Relaxed surfaces of Fe3AlGe (R-3m)

Miller indices refer to the conventional cell with roughly a = 5.0 Å, c = 18.1 Å. A slab's termination, or an adsorbate's site, needn't be the most stable one. Unless it was free, the lattice is the bulk crystal's, which may come from another functional.

A (0001) slab with H added as an adsorbate (4 Al, 12 Fe, 4 Ge and 1 H atoms, net moment 3 μB), relaxed in RPBE with the first 12 atoms held:
21
Lattice="5.0846 0 0 -2.5423 4.4034 0 0 0 24.6034" pbc="T T F"
Ge 0 0 5.894
Ge 2.542 1.468 5.856
Al 0 2.936 7.841
Fe 1.264 0.73 7.914
Fe 3.821 0.73 7.914
Fe 2.542 2.944 7.914
Fe 0 1.458 10.035
Al 2.542 1.468 10.049
Fe -1.279 3.674 10.035
Fe 1.279 3.674 10.035
Ge 0 0 12.08
Ge 0 2.936 12.055
Al 2.542 1.468 13.939
Fe 0 1.48 14.099
Fe -1.261 3.663 14.099
Fe 1.261 3.663 14.099
Fe 2.542 0.012 16.156
Fe 1.282 2.195 16.156
Fe 3.803 2.195 16.156
Al 0 0 16.36
H 2.542 1.468 17.189

A (0001) slab (4 Al, 12 Fe and 4 Ge atoms, net moment 3.2 μB), relaxed in RPBE with the first 12 atoms held:
20
Lattice="5.0846 0 0 -2.5423 4.4034 0 0 0 24.6034" pbc="T T F"
Ge 0 0 5.894
Ge 2.542 1.468 5.856
Al 0 2.936 7.841
Fe 1.264 0.73 7.914
Fe 3.821 0.73 7.914
Fe 2.542 2.944 7.914
Fe 0 1.458 10.035
Al 2.542 1.468 10.049
Fe -1.279 3.674 10.035
Fe 1.279 3.674 10.035
Ge 0 0 12.08
Ge 0 2.936 12.055
Al 2.542 1.468 13.943
Fe 0 1.475 14.091
Fe -1.265 3.666 14.091
Fe 1.265 3.666 14.091
Fe 2.542 0.018 16.139
Fe 1.287 2.193 16.139
Fe 3.798 2.193 16.139
Al 0 0 16.429

A (0001) slab with H added as an adsorbate (12 Al, 36 Fe, 12 Ge and 1 H atoms, net moment 3.4 μB), relaxed in r2SCAN with the first 30 atoms held:
61
Lattice="0 8.7241 0 -7.5553 4.362 0 0 0 24.6038" pbc="T T F"
Ge 0 0 5.813
Ge -2.518 1.454 5.84
Ge -2.518 4.362 5.813
Ge -5.037 5.816 5.84
Ge 0 5.816 5.84
Ge -5.037 8.724 5.813
Al -5.037 2.908 7.811
Al 0 2.908 7.811
Al -2.518 7.27 7.811
Fe -1.264 0.73 7.895
Fe -2.518 2.903 7.895
Fe -6.292 5.092 7.895
Fe -3.782 5.092 7.895
Fe -1.255 5.092 7.895
Fe -5.037 7.265 7.895
Fe 0 7.265 7.895
Fe -6.3 9.454 7.895
Fe -3.773 9.454 7.895
Fe 0 1.448 10.055
Al -2.518 1.454 10.051
Fe -6.302 3.638 10.055
Fe -3.772 3.638 10.055
Fe -1.265 3.638 10.055
Al -5.037 5.816 10.051
Fe -2.518 5.81 10.055
Al 0 5.816 10.051
Fe -6.29 8 10.055
Fe -3.783 8 10.055
Fe -1.254 8 10.055
Fe -5.037 10.172 10.055
Ge -5.037 2.91 12.048
Ge -7.553 7.269 12.048
Ge -2.52 7.269 12.048
Ge -7.546 4.367 12.098
Ge -2.527 4.367 12.098
Ge -5.037 8.714 12.098
Al -2.519 1.454 13.947
Al 0 5.816 13.947
Al -5.037 5.816 13.954
Fe -6.283 3.629 14.103
Fe -3.791 3.629 14.103
Fe -1.254 3.632 14.087
Fe -7.554 5.83 14.103
Fe -2.52 5.83 14.103
Fe -6.307 7.989 14.103
Fe -3.767 7.989 14.103
Fe -1.265 7.994 14.087
Fe -5.037 10.184 14.087
Fe -3.76 2.174 16.136
Fe -1.275 2.169 16.136
Fe -1.244 6.531 16.136
Fe -7.552 8.744 16.136
Fe -2.522 8.744 16.136
Fe -6.315 10.898 16.136
Fe -5.037 4.38 16.174
Fe -6.28 6.534 16.174
Fe -3.794 6.534 16.174
Al -2.507 4.356 16.425
Al -5.037 8.738 16.425
Al -0.012 8.717 16.425
H -5.037 5.816 17.202

A (0001) slab (12 Al, 36 Fe and 12 Ge atoms, net moment 3.6 μB), relaxed in r2SCAN with the first 30 atoms held:
60
Lattice="0 8.7241 0 -7.5553 4.362 0 0 0 24.6038" pbc="T T F"
Ge 0 0 5.813
Ge -2.518 1.454 5.84
Ge -2.518 4.362 5.813
Ge -5.037 5.816 5.84
Ge 0 5.816 5.84
Ge -5.037 8.724 5.813
Al -5.037 2.908 7.811
Al 0 2.908 7.811
Al -2.518 7.27 7.811
Fe -1.264 0.73 7.895
Fe -2.518 2.903 7.895
Fe -6.292 5.092 7.895
Fe -3.782 5.092 7.895
Fe -1.255 5.092 7.895
Fe -5.037 7.265 7.895
Fe 0 7.265 7.895
Fe -6.3 9.454 7.895
Fe -3.773 9.454 7.895
Fe 0 1.448 10.055
Al -2.518 1.454 10.051
Fe -6.302 3.638 10.055
Fe -3.772 3.638 10.055
Fe -1.265 3.638 10.055
Al -5.037 5.816 10.051
Fe -2.518 5.81 10.055
Al 0 5.816 10.051
Fe -6.29 8 10.055
Fe -3.783 8 10.055
Fe -1.254 8 10.055
Fe -5.037 10.172 10.055
Ge -5.037 2.908 12.049
Ge 0 2.908 12.049
Ge -2.518 7.27 12.049
Ge 0.001 0 12.095
Ge -2.519 4.362 12.095
Ge -5.037 8.723 12.095
Al -2.518 1.454 13.95
Al 0 5.816 13.95
Al -5.037 5.816 13.951
Fe 0 1.461 14.095
Fe -6.289 3.631 14.095
Fe -3.784 3.631 14.095
Fe -1.253 3.632 14.094
Fe -2.518 5.823 14.095
Fe -6.302 7.993 14.095
Fe -3.771 7.993 14.095
Fe -1.265 7.994 14.094
Fe -5.037 10.185 14.094
Fe -3.761 2.172 16.139
Fe -1.277 2.171 16.139
Fe -5.037 4.383 16.141
Fe 0 4.382 16.139
Fe -6.279 6.533 16.141
Fe -3.796 6.533 16.141
Fe -1.243 6.533 16.139
Fe -2.519 8.744 16.139
Fe -6.314 10.896 16.139
Al -0.001 0 16.456
Al -2.519 4.362 16.456
Al -5.037 8.725 16.456

A (0001) slab with CO added as an adsorbate (12 Al, 1 C, 36 Fe, 12 Ge and 1 O atoms, net moment 2.9 μB), relaxed in r2SCAN with the first 30 atoms held:
62
Lattice="0 8.7241 0 -7.5553 4.362 0 0 0 24.6038" pbc="T T F"
Ge 0 0 5.813
Ge -2.518 1.454 5.84
Ge -2.518 4.362 5.813
Ge -5.037 5.816 5.84
Ge 0 5.816 5.84
Ge -5.037 8.724 5.813
Al -5.037 2.908 7.811
Al 0 2.908 7.811
Al -2.518 7.27 7.811
Fe -1.264 0.73 7.895
Fe -2.518 2.903 7.895
Fe -6.292 5.092 7.895
Fe -3.782 5.092 7.895
Fe -1.255 5.092 7.895
Fe -5.037 7.265 7.895
Fe 0 7.265 7.895
Fe -6.3 9.454 7.895
Fe -3.773 9.454 7.895
Fe 0 1.448 10.055
Al -2.518 1.454 10.051
Fe -6.302 3.638 10.055
Fe -3.772 3.638 10.055
Fe -1.265 3.638 10.055
Al -5.037 5.816 10.051
Fe -2.518 5.81 10.055
Al 0 5.816 10.051
Fe -6.29 8 10.055
Fe -3.783 8 10.055
Fe -1.254 8 10.055
Fe -5.037 10.172 10.055
Ge -0.017 2.903 12.052
Ge -7.552 4.369 12.091
Ge -2.518 4.357 12.104
Ge -2.538 7.26 12.054
Ge -5.021 8.729 12.097
Ge -5.041 11.622 12.055
Al -5.039 5.822 13.928
Al -0.01 5.824 13.924
Al -2.522 10.178 13.976
Fe -0.02 1.444 14.099
Fe -3.804 3.617 14.119
Fe -1.278 3.627 14.112
Fe -2.543 5.812 14.114
Fe -6.331 7.991 14.086
Fe -3.792 7.99 14.113
Fe -1.282 7.983 14.084
Fe -5.061 10.169 14.11
Fe -6.316 12.349 14.091
Fe -0.814 2.465 16.149
Fe -5.857 6.791 16.138
Fe -0.83 6.819 16.138
Fe -7.132 9.013 16.135
Fe -5.849 11.178 16.138
Fe -3.34 2.45 16.196
Fe -4.607 4.649 16.155
Fe -3.318 6.827 16.165
Fe -2.102 9.033 16.191
Al -7.148 4.61 16.426
Al -4.625 8.963 16.425
Al -2.095 4.641 16.473
C -2.107 9.826 17.786
O -2.11 1.478 18.891

A (0001) slab with CO added as an adsorbate (12 Al, 1 C, 36 Fe, 12 Ge and 1 O atoms, net moment 3 μB), relaxed in r2SCAN with the first 30 atoms held:
62
Lattice="0 8.7241 0 -7.5553 4.362 0 0 0 24.6038" pbc="T T F"
Ge 0 0 5.813
Ge -2.518 1.454 5.84
Ge -2.518 4.362 5.813
Ge -5.037 5.816 5.84
Ge 0 5.816 5.84
Ge -5.037 8.724 5.813
Al -5.037 2.908 7.811
Al 0 2.908 7.811
Al -2.518 7.27 7.811
Fe -1.264 0.73 7.895
Fe -2.518 2.903 7.895
Fe -6.292 5.092 7.895
Fe -3.782 5.092 7.895
Fe -1.255 5.092 7.895
Fe -5.037 7.265 7.895
Fe 0 7.265 7.895
Fe -6.3 9.454 7.895
Fe -3.773 9.454 7.895
Fe 0 1.448 10.055
Al -2.518 1.454 10.051
Fe -6.302 3.638 10.055
Fe -3.772 3.638 10.055
Fe -1.265 3.638 10.055
Al -5.037 5.816 10.051
Fe -2.518 5.81 10.055
Al 0 5.816 10.051
Fe -6.29 8 10.055
Fe -3.783 8 10.055
Fe -1.254 8 10.055
Fe -5.037 10.172 10.055
Ge -5.037 2.91 12.048
Ge -7.554 7.27 12.048
Ge -7.539 4.372 12.099
Ge -2.537 4.373 12.096
Ge -2.517 7.271 12.051
Ge -5.037 8.703 12.096
Al -0.006 5.816 13.949
Al -2.522 10.174 13.949
Al -5.039 5.815 13.983
Fe -6.281 3.629 14.11
Fe -3.787 3.628 14.109
Fe -1.26 3.635 14.074
Fe -7.553 5.833 14.109
Fe -2.521 5.827 14.11
Fe -6.308 7.993 14.108
Fe -3.77 7.991 14.11
Fe -1.256 8 14.086
Fe -5.038 10.179 14.073
Fe -1.294 2.141 16.13
Fe -0.014 4.357 16.132
Fe -1.284 6.509 16.14
Fe -2.559 8.719 16.141
Fe -6.348 10.894 16.129
Fe -3.788 10.895 16.132
Fe -5.065 4.379 16.232
Fe -6.296 6.51 16.23
Fe -3.831 6.512 16.235
Al -2.517 4.331 16.396
Al -5.063 8.74 16.395
Al -0.051 8.695 16.404
C -5.034 5.821 17.671
O -5.06 5.809 18.849

A (0001) slab with H added as an adsorbate (12 Al, 36 Fe, 12 Ge and 1 H atoms, net moment 3.8 μB), relaxed in r2SCAN with the first 30 atoms held:
61
Lattice="0 8.7241 0 -7.5553 4.362 0 0 0 24.6038" pbc="T T F"
Ge 0 0 5.813
Ge -2.518 1.454 5.84
Ge -2.518 4.362 5.813
Ge -5.037 5.816 5.84
Ge 0 5.816 5.84
Ge -5.037 8.724 5.813
Al -5.037 2.908 7.811
Al 0 2.908 7.811
Al -2.518 7.27 7.811
Fe -1.264 0.73 7.895
Fe -2.518 2.903 7.895
Fe -6.292 5.092 7.895
Fe -3.782 5.092 7.895
Fe -1.255 5.092 7.895
Fe -5.037 7.265 7.895
Fe 0 7.265 7.895
Fe -6.3 9.454 7.895
Fe -3.773 9.454 7.895
Fe 0 1.448 10.055
Al -2.518 1.454 10.051
Fe -6.302 3.638 10.055
Fe -3.772 3.638 10.055
Fe -1.265 3.638 10.055
Al -5.037 5.816 10.051
Fe -2.518 5.81 10.055
Al 0 5.816 10.051
Fe -6.29 8 10.055
Fe -3.783 8 10.055
Fe -1.254 8 10.055
Fe -5.037 10.172 10.055
Ge -0.012 2.901 12.05
Ge -7.541 4.369 12.101
Ge -2.505 4.371 12.101
Ge -2.535 7.267 12.055
Ge -5.013 8.738 12.102
Ge -5.047 11.619 12.055
Al -5.048 5.805 13.879
Al -0.015 5.811 13.879
Al -2.529 10.172 13.902
Fe -0.014 1.451 14.123
Fe -3.788 3.62 14.091
Fe -1.268 3.624 14.123
Fe -2.54 5.814 14.121
Fe -6.315 7.986 14.07
Fe -3.787 7.982 14.131
Fe -1.277 7.995 14.091
Fe -5.054 10.177 14.131
Fe -6.308 12.341 14.122
Fe -3.12 2.556 16.146
Fe -4.381 4.756 16.112
Fe -5.638 6.909 16.098
Fe -0.59 6.914 16.112
Fe -6.909 9.111 16.098
Fe -1.865 9.106 16.146
Fe -0.595 2.564 16.179
Fe -3.102 6.93 16.17
Fe -5.623 11.297 16.17
Al -6.894 4.736 16.514
Al -1.863 4.747 16.512
Al -4.402 9.09 16.498
H -1.892 1.816 17.16

A (0001) slab with H added as an adsorbate (12 Al, 36 Fe, 12 Ge and 1 H atoms, net moment 4 μB), relaxed in r2SCAN with the first 30 atoms held:
61
Lattice="0 8.7241 0 -7.5553 4.362 0 0 0 24.6038" pbc="T T F"
Ge 0 0 5.813
Ge -2.518 1.454 5.84
Ge -2.518 4.362 5.813
Ge -5.037 5.816 5.84
Ge 0 5.816 5.84
Ge -5.037 8.724 5.813
Al -5.037 2.908 7.811
Al 0 2.908 7.811
Al -2.518 7.27 7.811
Fe -1.264 0.73 7.895
Fe -2.518 2.903 7.895
Fe -6.292 5.092 7.895
Fe -3.782 5.092 7.895
Fe -1.255 5.092 7.895
Fe -5.037 7.265 7.895
Fe 0 7.265 7.895
Fe -6.3 9.454 7.895
Fe -3.773 9.454 7.895
Fe 0 1.448 10.055
Al -2.518 1.454 10.051
Fe -6.302 3.638 10.055
Fe -3.772 3.638 10.055
Fe -1.265 3.638 10.055
Al -5.037 5.816 10.051
Fe -2.518 5.81 10.055
Al 0 5.816 10.051
Fe -6.29 8 10.055
Fe -3.783 8 10.055
Fe -1.254 8 10.055
Fe -5.037 10.172 10.055
Ge -0.022 2.898 12.051
Ge -7.533 4.369 12.101
Ge -2.502 4.371 12.098
Ge -2.538 7.256 12.051
Ge -5.02 8.74 12.101
Ge -5.05 11.624 12.054
Al -5.069 5.789 13.901
Al -0.037 5.794 13.872
Al -2.558 10.163 13.902
Fe -0.03 1.454 14.128
Fe -3.798 3.623 14.064
Fe -1.278 3.608 14.134
Fe -2.551 5.813 14.134
Fe -6.314 7.985 14.055
Fe -3.792 7.97 14.128
Fe -1.278 7.988 14.055
Fe -5.07 10.176 14.133
Fe -6.315 12.331 14.133
Fe -2.967 2.656 16.145
Fe -4.22 4.826 16.144
Fe -5.481 7.004 16.095
Fe -0.438 7.011 16.088
Fe -6.74 9.2 16.088
Fe -1.712 9.199 16.096
Fe -0.443 2.65 16.182
Fe -2.963 7.015 16.182
Fe -5.468 11.383 16.208
Al -6.743 4.836 16.539
Al -1.686 4.843 16.536
Al -4.22 9.19 16.539
H -4.195 3.395 17.198

A (0001) slab (12 Al, 36 Fe and 12 Ge atoms, net moment 4.1 μB), relaxed in r2SCAN with the first 30 atoms held:
60
Lattice="0 8.7241 0 -7.5553 4.362 0 0 0 24.6038" pbc="T T F"
Ge 0 0 5.813
Ge -2.518 1.454 5.84
Ge -2.518 4.362 5.813
Ge -5.037 5.816 5.84
Ge 0 5.816 5.84
Ge -5.037 8.724 5.813
Al -5.037 2.908 7.811
Al 0 2.908 7.811
Al -2.518 7.27 7.811
Fe -1.264 0.73 7.895
Fe -2.518 2.903 7.895
Fe -6.292 5.092 7.895
Fe -3.782 5.092 7.895
Fe -1.255 5.092 7.895
Fe -5.037 7.265 7.895
Fe 0 7.265 7.895
Fe -6.3 9.454 7.895
Fe -3.773 9.454 7.895
Fe 0 1.448 10.055
Al -2.518 1.454 10.051
Fe -6.302 3.638 10.055
Fe -3.772 3.638 10.055
Fe -1.265 3.638 10.055
Al -5.037 5.816 10.051
Fe -2.518 5.81 10.055
Al 0 5.816 10.051
Fe -6.29 8 10.055
Fe -3.783 8 10.055
Fe -1.254 8 10.055
Fe -5.037 10.172 10.055
Ge -0.026 2.893 12.052
Ge -7.543 4.37 12.1
Ge -2.506 4.369 12.1
Ge -2.543 7.255 12.052
Ge -5.026 8.73 12.1
Ge -5.063 11.618 12.052
Al -5.072 5.796 13.869
Al -0.035 5.795 13.869
Al -2.554 10.158 13.864
Fe -0.035 1.446 14.135
Fe -3.806 3.62 14.057
Fe -1.284 3.609 14.135
Fe -2.552 5.808 14.135
Fe -6.323 7.982 14.061
Fe -3.802 7.971 14.134
Fe -1.286 7.98 14.057
Fe -5.071 10.17 14.134
Fe -6.32 12.334 14.135
Fe -3.029 2.604 16.083
Fe -4.297 4.797 16.09
Fe -5.547 6.967 16.092
Fe -0.513 6.966 16.09
Fe -6.814 9.16 16.092
Fe -1.778 9.161 16.083
Fe -0.509 2.614 16.184
Fe -3.029 6.975 16.186
Fe -5.548 11.337 16.186
Al -6.81 4.794 16.552
Al -1.772 4.792 16.552
Al -4.287 9.157 16.554
